Relaxed structures: amorphous Fe56B16Ta16Si12

A learned potential made each cell by melting and quenching, and DFT then relaxed it at 0 K.

A cell of the glass, with its volume free (16 B, 56 Fe, 12 Si and 16 Ta atoms), relaxed in r2SCAN:
100
Lattice="10.5786 0 0 0 10.5786 0 0 0 10.5786" pbc="T T T"
Fe 10.204 10.145 0.021
Fe 0.997 2.013 0.307
Ta 0.041 6.035 0.41
Fe 4.32 7.51 0.351
Si 3.698 4.979 0.828
Si 8.115 5.533 0.971
B 5.676 9.625 1.128
Fe 1.451 4.249 1.295
Fe 5.864 5.604 1.295
Fe 7.909 10.126 1.263
Fe 9.625 3.544 1.441
Fe 3.062 2.317 1.507
Fe 6.914 7.778 1.536
Fe 1.595 0.06 1.563
Si 7.573 2.06 1.755
Fe 10.433 8.738 1.809
Si 10.019 1.05 1.924
Fe 3.587 9.195 1.873
Fe 4.956 0.848 2.049
Fe 5.427 3.326 1.964
Ta 2.079 6.908 2.062
Fe 9.329 6.569 2.515
Fe 4.566 7.033 2.772
Fe 2.948 4.386 3.035
B 1.659 9.167 2.992
Fe 1.245 2.3 3.209
Ta 7.668 4.386 3.252
Si 8.516 8.607 3.258
Ta 5.843 9.381 3.486
Fe 3.026 0.211 3.567
Ta 0.269 4.733 3.654
Si 8.158 0.266 3.777
Fe 6.558 1.733 3.849
Fe 9.202 2.404 3.777
Si 5.16 5.12 3.787
Fe 4.152 2.622 3.924
Fe 6.848 6.95 3.938
Ta 0.339 7.716 4.206
Fe 3.172 8.382 4.162
Ta 0.066 10.553 4.313
B 4.854 0.731 4.523
B 5.943 3.513 4.697
Si 8.895 6.187 4.848
Ta 2.653 6.038 4.869
B 7.49 3.028 5.202
B 6.368 0.087 5.419
Fe 4.926 6.916 5.536
Ta 2.66 1.627 5.647
Fe 9.18 3.986 5.638
Si 0.092 2.224 5.713
Fe 6.852 5.177 5.743
Fe 8.403 9.391 5.684
Fe 1.917 9.673 5.71
Fe 4.316 9.786 5.875
Fe 4.35 4.318 5.951
Si 6.354 8.523 5.956
Fe 8.328 1.251 6.099
Fe 1.695 3.97 6.111
Fe 0.385 5.981 6.205
B 1.588 7.659 6.152
B 3.256 7.973 6.257
Ta 5.553 2.037 6.411
Fe 10.333 8.514 6.731
Fe 0.23 0.257 7.157
B 5.406 5.756 7.224
Si 9.078 5.498 7.371
Si 3.021 5.393 7.665
Fe 3.315 0.476 7.784
Fe 9.591 3.103 7.841
Fe 3.63 3.013 7.913
Fe 2.087 8.787 7.941
Ta 6.069 10.231 7.867
Fe 7.038 4.325 7.964
Fe 1.276 2.356 8.142
Ta 7.252 7.113 8.065
Ta 4.515 7.823 8.216
Fe 7.42 1.9 8.254
Fe 0.702 4.945 8.382
Ta 8.622 9.822 8.646
B 5.012 1.458 8.73
B 5.651 3.07 8.729
Fe 10.339 7.193 8.693
B 0.244 9.228 8.758
Fe 1.468 0.229 9.318
Fe 4.975 5.175 9.269
Fe 8.945 4.757 9.55
B 2.828 1.811 9.604
Fe 2.45 6.402 9.734
Fe 2.407 3.883 9.758
B 6.993 5.5 9.771
B 0.168 3.691 10.006
Fe 6.435 8.941 9.984
Ta 9.122 1.819 10.097
B 6.161 6.954 10.113
Ta 3.976 10.32 10.183
Fe 6.437 0.937 10.407
Fe 4.561 2.649 10.378
Fe 1.647 8.52 10.406
Fe 6.917 3.563 10.546
Fe 8.729 7.802 10.477

A cell of the glass, with its volume free (16 B, 56 Fe, 12 Si and 16 Ta atoms), relaxed in r2SCAN:
100
Lattice="10.5295 0 0 0 10.5295 0 0 0 10.5295" pbc="T T T"
Fe 6.133 1.609 0.181
Fe 7.199 8.338 0.173
B 0.532 4.516 0.696
Fe 9.007 4.992 0.847
Fe 0.71 6.542 0.824
Fe 0.424 8.867 0.762
Fe 3.051 7.711 1.04
Fe 0.508 0.768 1.09
Ta 5.065 3.866 1.089
B 3.561 5.675 1.072
Ta 5.125 9.661 1.137
Fe 2.036 2.935 1.209
B 7.682 6.703 1.217
Fe 3.553 1.233 1.326
Fe 5.462 6.851 1.337
Ta 8.123 10.26 1.839
Fe 8.008 2.782 1.969
Fe 10.435 3.018 2.022
Fe 1.959 5.075 2.107
Si 2.378 9.78 2.248
Fe 9.364 7.277 2.256
Fe 5.754 1.513 2.415
Fe 7.059 5.251 2.496
Fe 7.032 8.04 2.716
B 9.703 1.117 2.796
Fe 3.906 5.901 3.021
Fe 1.535 7.527 3.027
Fe 0.094 9.574 3.005
B 6.241 3.28 3.151
Fe 4.228 8.435 3.296
B 1.394 3.683 3.426
Ta 3.678 3.167 3.468
B 5.668 6.721 3.533
Fe 3.944 0.429 3.6
Ta 9.88 4.921 3.625
B 8.833 8.799 3.573
Si 6.073 10.087 3.56
Ta 1.342 1.423 3.681
B 9.448 2.489 3.828
Fe 7.682 1.404 3.937
Fe 5.6 4.771 4.34
Fe 7.752 3.775 4.48
Si 1.776 5.621 4.497
Fe 7.539 6.558 4.645
B 5.944 8.087 4.639
Fe 5.612 2.072 4.955
Ta 10.144 7.555 5.012
Fe 7.56 9.227 5.016
Ta 9.686 0.131 5.092
Ta 2.114 9.45 5.052
Ta 4.05 6.897 5.35
Fe 1.631 3.445 5.493
Si 3.274 1.556 5.63
Fe 9.669 2.963 5.842
B 8.683 5.032 5.782
Ta 4.921 9.908 5.907
Fe 4.267 3.947 6.083
Si 7.278 0.705 6.254
B 2.427 5.147 6.425
Fe 1.011 1.352 6.479
Fe 0.173 5.285 6.456
Fe 1.775 7.273 6.497
Fe 7.185 3.046 6.639
Fe 6.521 5.363 6.56
B 8.561 6.528 6.635
Fe 6.086 7.678 6.745
Si 8.733 8.79 6.913
Fe 0.462 9.419 7.127
Fe 5.032 1.637 7.386
Fe 3.624 8.445 7.511
Fe 9.457 1.275 7.733
Fe 2.856 2.951 7.682
Fe 3.844 5.884 7.719
Ta 2.76 0.162 7.852
Si 0.485 3.353 7.874
B 1.65 5.756 7.903
Fe 10.179 7.179 7.883
Ta 8.638 4.65 8.201
Si 6.686 9.451 8.232
B 5.822 6.258 8.369
Fe 7.671 7.244 8.431
Fe 7.162 1.31 8.556
Ta 5.545 3.904 8.628
Ta 1.96 7.694 9.22
Fe 0.202 5.413 9.306
Fe 5.025 8.047 9.346
Fe 8.849 9.436 9.265
Si 0.507 10.251 9.3
Fe 4.912 10.489 9.269
Fe 1.503 1.837 9.525
Si 3.91 2.103 9.68
Ta 2.496 4.479 9.793
Fe 4.463 5.979 9.929
Fe 10.097 3.098 10.117
Fe 6.917 5.71 10.133
Si 7.623 3.315 10.205
Si 9.242 7.11 10.196
B 7.049 10.384 10.187
Fe 8.942 1.075 10.303
Fe 2.69 9.981 10.389

A cell of the glass, with its volume free (16 B, 56 Fe, 12 Si and 16 Ta atoms), relaxed in r2SCAN:
100
Lattice="10.5719 0 0 0 10.5719 0 0 0 10.5719" pbc="T T T"
Si 10.184 10.351 0.103
B 1.576 3.023 0.326
Fe 1.855 6.62 0.528
Fe 3.857 10.124 0.475
B 10.464 2.593 0.624
B 2.829 4.262 0.638
Fe 6.119 0.806 0.769
Fe 8.983 4.066 0.989
Si 8.398 6.475 1.04
Fe 4.812 4.203 1.148
Fe 1.245 1.137 1.181
Fe 7.921 9.2 1.172
Fe 10.073 8.124 1.288
Ta 8.652 1.405 1.473
Fe 1.712 9.345 1.473
Fe 0.92 4.552 1.583
B 10.466 6.212 1.643
B 6.821 2.857 1.733
Fe 3.457 7.885 1.896
B 4.524 1.139 2.004
Fe 6.984 4.918 1.978
Si 5.328 6.564 2.044
B 3.012 0.313 2.424
Si 3.144 5.431 2.446
Ta 2.854 2.77 2.574
Fe 10.346 10.076 2.615
Ta 5.361 9.449 2.668
Fe 10.456 2.755 2.83
Fe 7.322 7.358 2.895
Fe 6.527 1.224 3.132
Fe 5.337 3.262 3.225
Ta 1.304 7.091 3.278
Fe 7.932 9.899 3.403
Ta 9.373 5.228 3.451
Fe 7.856 3.236 3.577
Fe 9.434 8.062 3.699
Fe 2.838 9.326 3.937
Ta 1.333 0.902 4.201
Fe 4.247 1.031 4.158
Fe 9.014 1.326 4.207
Fe 1.517 4.42 4.15
Fe 4.347 7.348 4.199
Ta 6.383 5.497 4.586
B 9.661 10.053 4.616
Fe 3.895 4.495 4.708
B 8.353 6.696 4.967
Fe 6.708 8.188 4.995
Fe 0.74 9.001 5.027
Fe 6.917 0.283 5.259
Fe 5.835 2.969 5.518
Ta 10.419 3.078 5.517
Si 2.605 6.338 5.584
Fe 4.775 9.479 5.55
B 3.16 0.284 5.722
Ta 10.541 6.332 5.793
Fe 2.9 2.492 5.938
Fe 8.917 8.613 5.961
Fe 8.347 4.55 6.157
Si 2.746 8.78 6.404
Si 5.131 0.953 6.541
Fe 4.783 7.176 6.611
Ta 9.432 0.594 6.711
Fe 1.404 0.404 6.794
Si 1.578 4.36 6.916
Fe 3.813 4.814 7.049
Fe 7.679 6.837 6.984
Fe 0.613 8.735 7.322
Fe 7.222 1.916 7.444
B 9.286 2.735 7.451
Ta 6.659 9.394 7.464
Ta 6.177 4.846 7.623
Fe 4.895 2.743 7.928
Fe 3.305 0.83 7.957
Fe 10.133 4.6 8.026
B 2.967 3.17 8.163
B 8.079 3.69 8.169
Si 9.846 6.95 8.171
Ta 2.235 6.835 8.279
Si 9.106 9.253 8.302
B 0.2 10.444 8.531
Ta 0.908 2.159 8.584
Fe 4.033 9.066 8.629
Fe 5.978 7.23 8.697
Fe 5.488 0.646 9.025
Fe 8.18 5.423 9.265
Fe 1.859 4.549 9.425
Fe 4.16 4.784 9.428
Fe 9.093 2.552 9.519
Fe 7.871 0.315 9.612
Fe 1.937 10.357 9.618
Fe 8.129 7.847 9.725
Fe 0.508 8.375 9.703
Ta 6.614 3.043 10.012
B 0.033 3.925 10.087
Fe 10.344 5.98 10.198
Si 6.037 9.175 10.213
Ta 3.601 2.145 10.294
B 2.61 8.422 10.265
Si 6.148 5.653 10.386
Fe 4.371 7.301 10.403
